Relaxed structures: I-4 Cu2ZnSnSe4(100) on I-42d ZnGeAs2(100)

1 cell of Cu2ZnSnSe4(100) on 1 of ZnGeAs2(100), with [010] along [010]; the film is strained by −0.4% and −1.5% in the plane and +1.3% along its normal. The learned potential PET-MAD placed the film on the substrate, for up to three pairs of terminations. DFT then relaxed up to 6 Å on each side of the interface, with the rest of the substrate held and the rest of the film rigid, and the same atoms of each slab alone.

The interface (32 As, 16 Cu, 16 Ge, 32 Se, 8 Sn and 24 Zn atoms), relaxed in r2SCAN+rVV10:
128
Lattice="5.655 0 0 0 11.166 0 0 0 60.48" pbc="T T F"
As 1.062 0.611 7.346
As 4.942 9.987 7.448
Ge 2.905 10.941 8.842
Ge 0.466 8.264 8.918
Zn 0.352 2.243 9.002
Zn 2.192 6.415 9.197
As 1.391 4.216 10.128
As 4.122 1.42 10.205
As 4.322 7.1 10.182
As 1.526 9.775 10.475
Zn 5.608 0.058 11.644
Ge 2.806 2.842 11.645
Ge 5.593 5.573 11.611
Zn 2.9 8.329 11.738
As 1.417 1.396 13.077
As 4.241 4.187 13.073
As 1.41 6.979 13.077
As 4.241 9.77 13.08
Ge 2.828 0 14.491
Zn 0 2.792 14.491
Zn 2.828 5.583 14.491
Ge 0 8.374 14.491
As 4.238 1.396 15.904
As 1.414 4.187 15.908
As 4.245 6.979 15.904
As 1.414 9.77 15.901
Zn 0 0 17.318
Ge 2.828 2.792 17.318
Ge 0 5.583 17.318
Zn 2.828 8.374 17.318
As 1.417 1.396 18.732
As 4.241 4.187 18.728
As 1.41 6.979 18.732
As 4.241 9.77 18.735
Ge 2.828 0 20.146
Zn 0 2.792 20.146
Zn 2.828 5.583 20.146
Ge 0 8.374 20.146
As 4.238 1.396 21.559
As 1.414 4.187 21.563
As 4.245 6.979 21.559
As 1.414 9.77 21.556
Zn 0 0 22.973
Ge 2.828 2.792 22.973
Ge 0 5.583 22.973
Zn 2.828 8.374 22.973
As 1.414 1.39 24.38
As 4.238 4.188 24.383
As 1.416 6.978 24.385
As 4.242 9.768 24.392
Zn 5.648 2.779 25.79
Zn 2.822 5.58 25.81
Ge 5.651 8.365 25.799
Ge 2.823 11.163 25.795
As 4.195 1.418 27.212
As 1.389 4.178 27.199
As 4.272 6.952 27.212
As 1.41 9.77 27.213
Zn 5.644 0.044 28.564
Ge 2.845 2.873 28.632
Zn 2.803 8.311 28.568
Ge 5.627 5.514 28.657
Se 1.423 1.433 30.041
As 1.553 6.792 30.011
Se 4.165 9.841 30.036
As 4.244 4.163 30.151
Cu 5.644 2.796 31.412
Zn 2.776 0.049 31.53
Cu 2.849 5.505 31.455
Sn 0.033 8.265 31.469
Se 1.335 4.221 32.818
Se 4.339 1.352 32.859
Se 4.095 6.921 32.975
Se 1.412 9.828 32.995
Zn 5.624 5.579 34.338
Cu 2.778 8.384 34.35
Sn 2.803 2.786 34.356
Cu 5.612 11.156 34.361
Se 1.486 6.908 35.73
Se 4.154 9.817 35.694
Se 1.292 1.323 35.836
Se 4.271 4.242 35.877
Cu 5.629 2.782 37.218
Cu 2.803 5.566 37.224
Sn 5.633 8.364 37.22
Zn 2.806 11.161 37.223
Se 4.32 1.323 38.61
Se 1.333 4.237 38.567
Se 4.12 6.906 38.712
Se 1.443 9.825 38.754
Sn 2.806 2.781 40.096
Zn 5.633 5.578 40.099
Cu 2.802 8.365 40.094
Cu 5.631 11.149 40.101
Se 4.16 9.82 41.444
Se 1.492 6.905 41.486
Se 1.292 1.323 41.589
Se 4.271 4.242 41.63
Cu 5.629 2.782 42.971
Cu 2.803 5.566 42.977
Sn 5.633 8.364 42.973
Zn 2.806 11.161 42.976
Se 1.333 4.237 44.32
Se 4.32 1.323 44.362
Se 4.12 6.906 44.465
Se 1.443 9.825 44.507
Sn 2.806 2.781 45.849
Cu 2.802 8.365 45.847
Zn 5.633 5.578 45.852
Cu 5.631 11.149 45.854
Se 1.492 6.905 47.239
Se 4.16 9.82 47.197
Se 1.292 1.323 47.342
Se 4.271 4.242 47.383
Cu 5.6 2.762 48.696
Sn 5.643 8.367 48.702
Zn 2.882 0.048 48.752
Cu 2.822 5.58 48.787
Se 1.296 4.186 50.012
Se 4.111 1.569 50.178
Se 4.215 6.923 50.224
Se 1.579 9.701 50.298
Cu 0.17 0.242 50.794
Cu 2.318 7.711 51.387
Zn 5.646 5.466 51.609
Sn 2.175 2.522 51.844
Se 3.609 4.624 52.98
Se 1.838 6.286 53.127

The strained slab of I-4 Cu2ZnSnSe4(100) alone (16 Cu, 32 Se, 8 Sn and 8 Zn atoms), relaxed in r2SCAN+rVV10:
64
Lattice="5.655 0 0 0 11.166 0 0 0 38.4" pbc="T T F"
Se 0.971 0.639 7.671
Se 4.867 10.091 7.775
Sn 0.613 8.046 9.06
Zn 2.855 10.973 9.145
Cu 0.456 2.131 9.329
Cu 2.358 6.062 9.735
Se 1.216 4.141 10.35
Se 4.232 1.334 10.499
Se 4.242 7.088 10.546
Se 1.52 9.779 10.78
Zn 5.528 5.577 11.924
Cu 5.607 11.164 11.937
Sn 2.772 2.806 11.994
Cu 2.843 8.303 12.072
Se 4.181 9.831 13.344
Se 1.452 6.849 13.358
Se 1.284 1.32 13.468
Se 4.262 4.239 13.51
Cu 5.62 2.779 14.85
Cu 2.794 5.563 14.857
Sn 5.624 8.36 14.852
Zn 2.797 11.158 14.855
Se 4.311 1.319 16.242
Se 1.324 4.234 16.2
Se 4.111 6.903 16.345
Se 1.434 9.822 16.386
Sn 2.797 2.777 17.729
Zn 5.625 5.574 17.732
Cu 2.793 8.362 17.727
Cu 5.622 11.146 17.733
Se 1.484 6.902 19.119
Se 4.152 9.817 19.076
Se 1.284 1.32 19.221
Se 4.262 4.239 19.263
Cu 5.62 2.779 20.603
Cu 2.794 5.563 20.61
Sn 5.624 8.36 20.605
Zn 2.797 11.158 20.608
Se 4.311 1.319 21.995
Se 1.324 4.234 21.953
Se 4.111 6.903 22.098
Se 1.434 9.822 22.139
Sn 2.797 2.777 23.482
Zn 5.625 5.574 23.485
Cu 2.793 8.362 23.48
Cu 5.622 11.146 23.486
Se 4.152 9.817 24.829
Se 1.484 6.902 24.872
Se 1.284 1.32 24.974
Se 4.262 4.239 25.016
Cu 5.591 2.759 26.328
Sn 5.634 8.364 26.335
Zn 2.873 0.044 26.384
Cu 2.813 5.577 26.419
Se 1.287 4.182 27.644
Se 4.102 1.566 27.81
Se 4.206 6.919 27.857
Se 1.571 9.698 27.93
Cu 0.161 0.239 28.426
Cu 2.309 7.708 29.019
Zn 5.637 5.462 29.242
Sn 2.167 2.519 29.477
Se 3.6 4.621 30.613
Se 1.829 6.283 30.759

The interface (32 As, 16 Cu, 16 Ge, 32 Se, 8 Sn and 24 Zn atoms), relaxed in r2SCAN+rVV10:
128
Lattice="5.655 0 0 0 11.166 0 0 0 60.48" pbc="T T F"
As 1.062 0.611 7.232
As 4.942 9.987 7.334
Ge 2.905 10.941 8.729
Ge 0.466 8.264 8.804
Zn 0.352 2.243 8.888
Zn 2.192 6.415 9.083
As 1.391 4.216 10.014
As 4.122 1.42 10.091
As 4.322 7.1 10.068
As 1.526 9.775 10.361
Zn 5.608 0.058 11.531
Ge 2.806 2.842 11.531
Ge 5.593 5.573 11.497
Zn 2.9 8.329 11.624
As 1.417 1.396 12.963
As 4.241 4.187 12.959
As 1.41 6.979 12.963
As 4.241 9.77 12.967
Ge 2.828 0 14.377
Zn 0 2.792 14.377
Zn 2.828 5.583 14.377
Ge 0 8.374 14.377
As 4.238 1.396 15.791
As 1.414 4.187 15.794
As 4.245 6.979 15.791
As 1.414 9.77 15.787
Zn 0 0 17.204
Ge 2.828 2.792 17.204
Ge 0 5.583 17.204
Zn 2.828 8.374 17.204
As 1.417 1.396 18.618
As 4.241 4.187 18.614
As 1.41 6.979 18.618
As 4.241 9.77 18.622
Ge 2.828 0 20.032
Zn 0 2.792 20.032
Zn 2.828 5.583 20.032
Ge 0 8.374 20.032
As 4.238 1.396 21.446
As 1.414 4.187 21.449
As 4.245 6.979 21.446
As 1.414 9.77 21.442
Zn 0 0 22.859
Ge 2.828 2.792 22.859
Ge 0 5.583 22.859
Zn 2.828 8.374 22.859
As 1.412 1.392 24.264
As 4.237 4.187 24.269
As 1.415 6.98 24.272
As 4.245 9.764 24.279
Zn 5.654 2.783 25.675
Zn 2.829 5.586 25.695
Ge 5.644 8.356 25.696
Ge 2.813 11.155 25.672
As 4.196 1.409 27.087
As 1.373 4.199 27.085
As 4.279 6.939 27.11
As 1.43 9.746 27.105
Zn 5.611 11.154 28.419
Ge 2.893 2.933 28.468
Zn 2.766 8.232 28.482
Ge 0.028 5.572 28.59
Se 1.355 1.506 29.896
Se 4.307 9.666 29.927
As 4.259 4.181 30.029
As 1.461 6.9 29.986
Cu 5.604 2.816 31.343
Cu 2.813 5.512 31.29
Zn 0.044 8.178 31.373
Sn 2.813 11.125 31.44
Se 1.46 4.092 32.718
Se 4.081 6.97 32.764
Se 4.349 1.428 32.865
Se 1.307 9.664 32.914
Sn 5.623 5.54 34.244
Cu 2.791 8.336 34.245
Zn 2.799 2.753 34.253
Cu 5.627 11.12 34.272
Se 1.295 1.411 35.639
Se 4.268 9.659 35.594
Se 1.488 6.992 35.74
Se 4.165 4.073 35.782
Cu 5.632 2.748 37.129
Cu 2.807 5.532 37.122
Zn 5.63 8.32 37.127
Sn 2.802 11.117 37.124
Se 1.448 4.077 38.472
Se 4.116 6.992 38.514
Se 4.316 1.409 38.617
Se 1.337 9.656 38.658
Zn 2.802 2.737 40.004
Sn 5.63 5.534 40.001
Cu 2.805 8.331 40.005
Cu 5.634 11.116 39.999
Se 4.275 9.661 41.348
Se 1.288 1.409 41.391
Se 4.165 4.073 41.535
Se 1.488 6.992 41.493
Cu 5.632 2.748 42.882
Cu 2.807 5.532 42.875
Zn 5.63 8.32 42.88
Sn 2.802 11.117 42.877
Se 1.448 4.077 44.225
Se 4.116 6.992 44.267
Se 4.316 1.409 44.37
Se 1.337 9.656 44.411
Zn 2.802 2.737 45.757
Sn 5.63 5.534 45.754
Cu 2.805 8.331 45.758
Cu 5.634 11.116 45.752
Se 1.288 1.409 47.144
Se 4.275 9.661 47.101
Se 1.488 6.992 47.246
Se 4.165 4.073 47.288
Cu 2.781 5.506 48.65
Sn 2.779 11.099 48.607
Cu 5.59 2.68 48.661
Zn 5.623 8.316 48.659
Se 1.319 4.151 49.995
Se 4.193 6.899 50.019
Se 4.106 1.513 50.152
Se 1.508 9.507 50.205
Cu 5.633 11.099 50.52
Zn 3.043 3.42 51.387
Cu 2.561 7.68 51.456
Sn 0.022 5.635 51.778
Se 4.359 3.992 53.166
Se 1.286 7.153 53.243

The strained slab of I-4 Cu2ZnSnSe4(100) alone (16 Cu, 32 Se, 8 Sn and 8 Zn atoms), relaxed in r2SCAN+rVV10:
64
Lattice="5.655 0 0 0 11.166 0 0 0 38.4" pbc="T T F"
Se 1.503 1.59 7.412
Se 4.09 9.575 7.494
Sn 2.755 0.044 8.865
Cu 0.206 2.046 9.204
Zn 5.4 8.994 9.279
Cu 2.775 5.523 10.127
Se 1.259 3.91 10.418
Se 4.335 7.073 10.488
Se 4.23 1.293 10.637
Se 1.48 9.727 10.654
Zn 2.796 2.729 11.984
Sn 0.011 5.497 12.04
Cu 2.854 8.239 11.984
Cu 0.003 11.071 11.982
Se 1.281 1.396 13.395
Se 4.271 9.647 13.351
Se 4.161 4.068 13.539
Se 1.484 6.987 13.497
Cu 5.629 2.743 14.886
Cu 2.803 5.527 14.879
Zn 5.626 8.315 14.884
Sn 2.799 11.112 14.881
Se 1.444 4.072 16.229
Se 4.112 6.987 16.271
Se 4.312 1.404 16.374
Se 1.334 9.651 16.415
Zn 2.798 2.732 17.761
Sn 5.626 5.529 17.758
Cu 2.801 8.326 17.762
Cu 5.63 11.11 17.756
Se 1.284 1.404 19.148
Se 4.271 9.655 19.105
Se 4.161 4.068 19.292
Se 1.484 6.987 19.25
Cu 5.629 2.743 20.639
Cu 2.803 5.527 20.632
Zn 5.626 8.315 20.637
Sn 2.799 11.112 20.634
Se 1.444 4.072 21.982
Se 4.112 6.987 22.024
Se 4.312 1.404 22.127
Se 1.334 9.651 22.168
Zn 2.798 2.732 23.514
Sn 5.626 5.529 23.511
Cu 2.801 8.326 23.515
Cu 5.63 11.11 23.509
Se 1.284 1.404 24.901
Se 4.271 9.655 24.858
Se 4.161 4.068 25.045
Se 1.484 6.987 25.003
Cu 5.587 2.675 26.418
Cu 2.778 5.5 26.407
Zn 5.619 8.31 26.416
Sn 2.775 11.094 26.364
Se 1.315 4.146 27.752
Se 4.189 6.894 27.776
Se 4.102 1.508 27.909
Se 1.504 9.501 27.962
Cu 5.629 11.094 28.277
Zn 3.039 3.415 29.144
Cu 2.557 7.675 29.213
Sn 0.018 5.629 29.535
Se 4.355 3.987 30.923
Se 1.282 7.148 31

The interface (32 As, 16 Cu, 16 Ge, 32 Se, 8 Sn and 24 Zn atoms), relaxed in r2SCAN+rVV10:
128
Lattice="5.655 0 0 0 11.166 0 0 0 60.48" pbc="T T F"
Ge 5.215 6.124 6.858
Zn 0.009 0.007 8.363
As 1.708 1.556 8.502
As 4.008 9.549 8.661
As 4.843 4.76 8.774
As 0.979 6.553 8.821
Zn 0.159 2.689 10.039
Ge 2.759 0.016 10.08
Zn 2.913 5.554 10.126
Ge 5.576 8.371 10.161
As 4.245 1.413 11.493
As 1.444 4.167 11.534
As 1.402 9.747 11.544
As 4.203 6.988 11.604
Zn 0 0 12.95
Ge 2.828 2.792 12.95
Ge 0 5.583 12.95
Zn 2.828 8.374 12.95
As 1.417 1.396 14.364
As 4.241 4.187 14.361
As 1.41 6.979 14.364
As 4.241 9.77 14.368
Ge 2.828 0 15.778
Zn 0 2.792 15.778
Zn 2.828 5.583 15.778
Ge 0 8.374 15.778
As 4.238 1.396 17.192
As 1.414 4.187 17.195
As 4.245 6.979 17.192
As 1.414 9.77 17.188
Zn 0 0 18.605
Ge 2.828 2.792 18.605
Ge 0 5.583 18.605
Zn 2.828 8.374 18.605
As 1.417 1.396 20.019
As 4.241 4.187 20.016
As 1.41 6.979 20.019
As 4.241 9.77 20.023
Ge 2.828 0 21.433
Zn 0 2.792 21.433
Zn 2.828 5.583 21.433
Ge 0 8.374 21.433
As 4.238 1.396 22.847
As 4.245 6.979 22.847
As 1.414 9.77 22.843
As 1.414 4.187 22.85
Zn 5.591 11.112 24.241
Ge 2.829 2.796 24.276
Ge 0.033 5.598 24.255
Zn 2.796 8.357 24.291
As 1.343 1.376 25.605
As 4.311 4.204 25.665
As 1.411 6.964 25.743
As 4.175 9.787 25.7
Ge 2.683 0.008 27.101
Zn 2.906 5.567 27.134
Ge 5.559 8.339 27.132
Zn 0.076 2.788 27.152
As 3.759 1.899 28.391
As 2.012 3.689 28.41
As 1.068 9.976 28.518
As 4.38 6.849 28.665
Zn 2.92 8.645 29.232
Ge 2.853 2.793 30.565
Se 0.986 1.288 30.865
Se 4.054 9.994 30.85
Sn 5.447 7.893 31.542
Cu 4.926 2.627 32.008
Zn 2.236 10.878 32.223
Cu 3.095 4.465 32.261
Se 0.872 4.019 33.25
Se 3.731 6.556 33.199
Se 3.893 1.041 33.515
Se 0.956 9.35 33.544
Cu 2.441 7.948 34.717
Sn 2.337 2.551 34.823
Zn 5.151 5.391 34.784
Cu 5.244 10.775 34.867
Se 3.713 9.448 36.148
Se 1.08 6.596 36.205
Se 0.887 1.032 36.302
Se 3.865 3.95 36.343
Cu 5.224 2.491 37.684
Cu 2.398 5.275 37.69
Sn 5.228 8.072 37.685
Zn 2.401 10.869 37.689
Se 0.928 3.946 39.033
Se 3.915 1.031 39.075
Se 3.715 6.614 39.178
Se 1.038 9.533 39.219
Sn 2.4 2.489 40.562
Zn 5.228 5.286 40.565
Cu 2.396 8.074 40.56
Cu 5.225 10.858 40.566
Se 3.755 9.529 41.909
Se 1.087 6.614 41.952
Se 0.887 1.032 42.054
Se 3.865 3.95 42.096
Cu 5.224 2.491 43.436
Cu 2.398 5.275 43.443
Sn 5.228 8.072 43.438
Zn 2.401 10.869 43.441
Se 3.915 1.031 44.828
Se 0.928 3.946 44.786
Se 3.715 6.614 44.931
Se 1.038 9.533 44.972
Sn 2.4 2.489 46.315
Zn 5.228 5.286 46.318
Cu 2.396 8.074 46.313
Cu 5.225 10.858 46.319
Se 1.087 6.614 47.705
Se 3.755 9.529 47.662
Se 0.887 1.032 47.807
Se 3.865 3.95 47.849
Cu 5.194 2.471 49.161
Sn 5.237 8.076 49.168
Zn 2.476 10.922 49.218
Cu 2.417 5.289 49.252
Se 0.891 3.894 50.477
Se 3.705 1.278 50.643
Se 3.81 6.631 50.69
Se 1.174 9.41 50.764
Cu 5.419 11.117 51.26
Cu 1.913 7.42 51.852
Zn 5.24 5.174 52.075
Sn 1.77 2.231 52.31
Se 3.203 4.332 53.446
Se 1.433 5.995 53.592
